Relaxed surfaces of K2C2O3H2 (Cmcm)

Miller indices refer to the conventional cell with roughly a = 18.4 Å, b = 10.6 Å, c = 7.5 Å. A slab's termination, or an adsorbate's site, needn't be the most stable one. Unless it was free, the lattice is the bulk crystal's, which may come from another functional.

A (131) slab (48 C, 48 H, 48 K and 72 O atoms), relaxed in r2SCAN+rVV10 with the first 82 atoms held:
216
Lattice="13.0711 0 0 4.054 17.852 0 0 0 28.7463" pbc="T T F"
O 10.982 0.881 12.03
O 13.05 15.027 11.984
K 9.18 4.997 12.06
H 4.854 7.701 12.239
H 9.092 9.555 12.233
C 5.128 0.476 12.265
C 12.045 0.249 12.396
K 2.04 0.424 12.399
K 13.455 12.319 12.419
H 7.849 10.747 12.536
O 7.999 14.161 12.521
O 11.612 6.007 12.599
C 5.759 7.252 12.67
O 10.243 17.735 12.691
O 6.379 15.668 12.839
C 6.808 8.298 12.86
O 14.027 9.543 12.932
O 4.569 1.389 13.009
H 4.719 4.803 12.995
K 12.184 3.232 13.112
K 10.528 15.126 13.131
C 13.594 15.301 13.134
H 3.476 5.995 13.297
H 7.713 7.849 13.292
C 7.44 15.074 13.265
O 12.588 0.523 13.546
K 3.388 10.553 13.471
O 14.657 14.669 13.5
H 6.47 9.042 13.594
K 7.086 2.405 13.668
C 4.369 5.532 13.738
C 12.17 6.259 13.733
O 13.06 16.201 13.889
C 5.421 6.572 13.96
K 11.368 9.737 14.021
K 3.991 15.674 14.013
H 3.32 3.053 14.064
O 13.244 5.606 14.08
O 9.761 3.221 14.211
O 4.474 12.854 14.337
H 2.057 4.264 14.371
H 6.321 6.103 14.375
O 7.959 15.365 14.41
O 11.688 7.146 14.535
K 10.081 0.63 14.726
O 8.206 4.76 14.667
H 5.059 7.314 14.683
K 8.442 12.544 14.733
C 2.957 3.794 14.786
O 12.444 12.018 14.857
C 9.28 4.107 15.013
C 4.01 4.835 15.008
K 14.364 7.962 15.078
H 1.908 1.325 15.152
O 8.861 9.844 15.2
O 10.847 13.55 15.246
K 9.045 17.665 15.276
H 4.903 4.371 15.449
H 0.665 2.518 15.455
C 4.992 13.145 15.481
K 9.265 7.135 15.635
C 11.91 12.917 15.612
K 14.975 13.093 15.615
O 3.81 8.977 15.737
O 7.423 0.823 15.814
H 3.66 5.564 15.752
C 1.57 2.069 15.886
O 6.054 12.551 15.907
C 2.619 3.114 16.076
O 9.838 4.36 16.148
O 15.261 10.484 16.055
O 4.433 14.058 16.225
H 4.584 17.471 16.21
K 6.339 9.943 16.347
C 9.404 10.118 16.35
K 12.049 15.9 16.327
H 12.358 0.812 16.513
H 3.524 2.666 16.507
C 3.251 9.89 16.481
K 12.269 5.37 16.686
O 10.468 9.486 16.716
O 12.453 13.192 16.762
H 13.755 14.007 7.077
H 11.377 14.187 7.509
C 13.337 13.682 8.021
K 13.072 4.713 8.322
K 5.098 11.929 8.306
C 12.035 13.785 8.277
O 3.874 4.274 8.709
O 6.113 15.79 8.715
H 10.586 11.546 8.771
H 9.419 12.849 8.813
H 14.038 13.296 8.76
O 2.275 5.853 8.904
O 10.922 6.056 8.895
K 4.631 1.67 8.959
O 2.894 10.749 8.977
H 14.472 17.101 9.033
O 9.316 4.506 9.078
K 13.418 10.628 9.109
C 5.755 14.628 9.096
K 4.211 17.52 9.113
K 6.574 5.088 9.237
C 9.735 5.703 9.25
C 3.371 5.295 9.296
O 6.647 13.697 9.296
O 4.51 14.34 9.326
O 12.948 2.358 9.383
C 10.235 12.389 9.383
O 7.307 1.702 9.543
K 10.256 2.056 9.577
C 11.379 13.392 9.559
O 8.956 6.561 9.85
H 8.974 10.049 9.769
K 3.276 8.26 9.853
O 1.9 1.629 10.012
H 7.742 11.264 10.062
H 11.001 14.293 10.062
C 0.907 2.438 10.152
C 3.081 11.228 10.173
H 12.136 12.992 10.241
O 3.973 5.785 10.348
K 8.121 15.639 10.327
C 8.628 10.79 10.504
C 7.299 2.432 10.595
K 15.382 14.966 10.63
K 11.083 7.852 10.736
C 9.701 11.853 10.706
O 15.256 11.978 10.71
H 7.514 8.262 10.829
O 4.173 10.932 10.802
O 6.258 3.142 10.897
O 13.941 8.534 10.917
O 4.596 0.18 11.134
O 0.947 3.344 11.087
H 6.259 9.471 11.146
H 10.535 11.42 11.272
H 9.282 12.673 11.301
K 12.611 17.62 11.309
O 8.327 2.466 11.374
K 3.685 3.257 11.352
K 14.245 5.901 11.512
O 12.397 10.042 11.482
C 7.161 9 11.558
O 16.626 17.175 11.669
C 13.473 9.366 11.789
C 8.226 10.055 11.773
K 5.522 13.204 11.754
H 6.084 6.509 11.933
H 2.295 3.858 16.814
C 0.152 0.312 16.973
C 7.976 1.001 16.957
K 6.91 15.015 16.992
O 8.877 11.044 17.077
C 1.217 1.367 17.188
K 7.205 4.466 17.234
O 9.052 0.325 17.264
K 4.694 7.11 17.395
O 13.123 7.901 17.372
K 12.893 10.599 17.437
H 16.221 15.546 17.446
H 14.969 16.799 17.474
H 2.12 0.896 17.6
O 3.783 10.187 17.612
O 7.431 7.023 17.66
O 7.508 1.832 17.83
O 2.121 7.225 17.85
H 0.864 2.105 17.917
O 8.26 17.287 17.945
K 10.366 2.514 18.011
O 10.247 16.241 18.037
C 15.802 16.366 18.04
K 10.122 13.253 18.116
C 14.151 7.934 18.151
C 16.876 17.429 18.242
O 4.405 4.581 18.399
K 4.312 12.58 18.419
H 13.368 15.226 18.506
C 7.471 7.928 18.594
C 9.351 16.991 18.573
O 6.479 8.738 18.735
H 14.503 13.926 18.684
H 4.69 16.955 18.684
K 5.102 2.106 18.893
O 12.494 3.806 18.896
H 12.475 0.318 18.977
K 11.193 8.311 19.17
O 14.143 8.664 19.203
C 14.125 14.827 19.187
O 8.501 8.009 19.363
O 7.923 13.879 19.421
C 15.268 15.83 19.363
C 11.715 4.663 19.497
C 5.008 5.072 19.45
K 1.805 5.279 19.509
O 5.785 14.521 19.45
K 8.222 10.699 19.633
C 6.677 13.591 19.65
K 12.085 17.591 19.637
O 12.134 5.861 19.668
H 11.032 11.118 19.714
O 6.104 4.514 19.842
K 3.747 8.697 19.788
O 9.538 17.47 19.769
O 10.527 4.31 19.851
H 16.084 15.37 19.933
O 4.505 6.093 20.038
O 6.32 12.428 20.031
H 11.466 14.922 19.987
H 14.918 16.673 19.975
K 8.377 5.654 20.424
K 7.334 16.29 20.441
C 13.468 14.434 20.47
C 12.166 14.537 20.725
H 14.127 14.032 21.237
H 11.748 14.212 21.669

A (011) slab (48 C, 48 H, 48 K and 72 O atoms), relaxed in r2SCAN+rVV10 with the first 102 atoms held:
216
Lattice="13.1869 0 0 0 18.5808 0 0 0 29.8222" pbc="T T F"
C 3.072 0 12.125
H 5.054 8.416 12.252
H 5.054 10.165 12.252
K 6.013 2.059 12.357
K 12.614 7.232 12.369
K 12.614 11.349 12.369
K 6.013 16.522 12.357
H 2.58 8.402 12.458
H 2.58 10.178 12.458
C 4.51 9.29 12.633
O 2.014 3.964 12.842
O 8.662 5.021 12.805
O 8.662 13.559 12.805
O 2.014 14.617 12.842
O 1.995 0 12.855
O 1.95 6.198 12.885
O 1.95 12.383 12.885
C 10.42 0 13.097
C 1.44 5.049 13.231
C 1.44 13.531 13.231
H 12.358 0.875 13.299
H 12.358 17.706 13.299
K 11.111 4.075 13.38
K 4.517 5.215 13.38
K 4.517 13.365 13.38
K 11.111 14.506 13.38
H 9.864 0.875 13.461
C 7.595 5.049 13.528
C 7.595 13.531 13.528
H 9.864 17.706 13.461
C 11.802 0 13.663
O 7.039 0 13.905
O 7.02 3.964 13.918
O 7.084 6.198 13.874
O 7.084 12.383 13.874
O 7.02 14.617 13.918
O 0.373 5.021 13.955
O 0.373 13.559 13.955
C 4.524 9.29 14.126
H 6.454 8.402 14.302
H 6.454 10.178 14.302
K 3.022 2.059 14.402
K 9.607 7.232 14.39
K 9.607 11.349 14.39
K 3.022 16.522 14.402
H 3.98 8.416 14.508
H 3.98 10.165 14.508
C 5.963 0 14.635
C 5.921 9.29 14.663
O 12.266 8.167 14.831
O 12.266 10.414 14.831
O 5.438 1.123 14.991
O 5.438 17.457 14.991
C 11.783 0 15.159
C 11.741 9.29 15.187
H 0.537 0.875 15.314
H 0.537 17.706 15.314
K 8.097 2.059 15.432
K 1.495 7.232 15.42
K 1.495 11.349 15.42
K 8.097 16.522 15.432
H 11.25 0.888 15.52
H 11.25 17.693 15.52
C 13.18 0 15.696
O 10.62 3.093 15.948
O 4.145 4.269 15.867
O 10.684 5.327 15.904
O 10.665 9.29 15.917
O 10.684 13.254 15.904
O 4.145 14.312 15.867
O 10.62 15.488 15.948
C 5.903 9.29 16.16
C 10.109 4.241 16.294
C 10.109 14.34 16.294
K 0 4.075 16.442
K 6.593 5.215 16.442
H 7.84 8.416 16.361
H 7.84 10.165 16.361
K 6.593 13.365 16.442
K 0 14.506 16.442
H 5.347 8.416 16.524
H 5.347 10.165 16.524
C 3.078 4.241 16.591
C 3.078 14.34 16.591
C 7.284 9.29 16.725
O 2.567 3.093 16.937
O 2.567 15.488 16.937
O 9.042 4.269 17.017
O 2.503 5.327 16.981
O 2.522 9.29 16.967
O 2.503 13.254 16.981
O 9.042 14.312 17.017
C 0.007 0 17.189
H 1.937 0.888 17.364
H 1.937 17.693 17.364
K 5.09 2.059 17.453
K 11.692 7.232 17.465
K 11.692 11.349 17.465
K 5.09 16.522 17.453
H 12.65 0.875 17.571
H 12.65 17.706 17.571
C 1.446 9.29 17.697
H 0.282 8.392 7.018
H 0.282 10.189 7.018
C 0.513 9.29 7.588
O 3.525 0 8.022
H 2.414 8.416 8.065
H 2.414 10.165 8.065
C 1.81 9.29 8.343
C 2.392 0 8.637
O 1.852 1.115 8.964
O 1.852 17.465 8.964
K 11.907 7.23 9.169
K 11.907 11.351 9.169
K 4.352 2.056 9.341
K 4.352 16.525 9.341
C 1.727 9.29 9.887
O 6.875 5.306 9.979
O 6.875 13.275 9.979
O 6.693 3.078 10.063
O 6.693 15.503 10.063
O 0.08 5.023 10.184
H 1.155 8.417 10.226
H 3.665 8.419 10.185
H 1.155 10.164 10.226
H 3.665 10.162 10.185
O 0.08 13.558 10.184
C 6.203 4.262 10.276
C 6.203 14.319 10.276
K 9.17 3.854 10.384
K 9.17 14.727 10.384
K 2.595 5.233 10.492
C 3.1 9.29 10.543
K 2.595 13.348 10.492
C 12.138 4.601 10.652
C 12.138 13.98 10.652
H 8.502 0.92 10.758
O 5.016 4.355 10.816
O 11.664 9.29 10.832
O 5.016 14.226 10.816
H 8.502 17.661 10.758
O 11.921 3.362 10.922
O 11.194 5.469 10.88
O 11.194 13.111 10.88
O 11.921 15.218 10.922
C 9.038 0 10.966
H 10.942 0.89 11.208
K 1.001 2.056 11.199
K 1.001 16.524 11.199
H 10.942 17.691 11.208
K 7.812 7.095 11.419
K 7.812 11.486 11.419
C 10.388 0 11.534
C 10.583 9.29 11.571
O 3.611 1.123 11.785
O 3.611 17.458 11.785
O 10.07 8.173 11.936
O 10.07 10.407 11.936
C 3.097 9.29 12.067
C 1.421 0 17.756
O 7.634 1.117 17.886
O 7.634 17.464 17.886
O 0.906 8.167 18.037
O 0.906 10.413 18.037
C 7.121 0 18.251
C 7.316 9.29 18.288
K 9.892 2.195 18.404
K 9.892 16.385 18.404
K 3.517 7.234 18.624
H 6.762 8.4 18.614
H 6.762 10.18 18.614
K 3.517 11.347 18.624
O 6.51 3.821 18.942
O 5.783 5.928 18.901
C 8.666 9.29 18.856
O 5.783 12.653 18.901
O 6.51 14.76 18.942
O 6.04 0 18.99
O 12.688 4.936 19.007
O 12.688 13.645 19.007
H 9.202 8.371 19.064
H 9.202 10.21 19.064
C 5.566 4.69 19.171
C 5.566 13.891 19.171
C 1.418 0 19.279
K 1.922 4.058 19.33
K 1.922 14.523 19.33
K 8.534 5.436 19.438
K 8.534 13.144 19.438
C 11.501 5.028 19.546
C 11.501 13.552 19.546
H 0.852 0.872 19.638
H 3.362 0.873 19.596
O 4.438 4.267 19.638
O 4.438 14.313 19.638
H 0.852 17.709 19.638
H 3.362 17.707 19.596
O 10.829 3.984 19.843
O 11.011 6.212 19.759
O 11.011 12.369 19.759
O 10.829 14.596 19.843
C 2.79 0 19.936
K 0.166 7.235 20.481
K 0.166 11.346 20.481
K 5.797 2.06 20.653
K 5.797 16.521 20.653
O 2.665 8.175 20.858
O 2.665 10.406 20.858
C 2.125 9.29 21.185
C 2.707 0 21.479
H 2.103 0.875 21.758
O 0.993 9.29 21.8
H 2.103 17.706 21.758
C 4.004 0 22.234
H 4.236 0.898 22.805
H 4.236 17.682 22.805
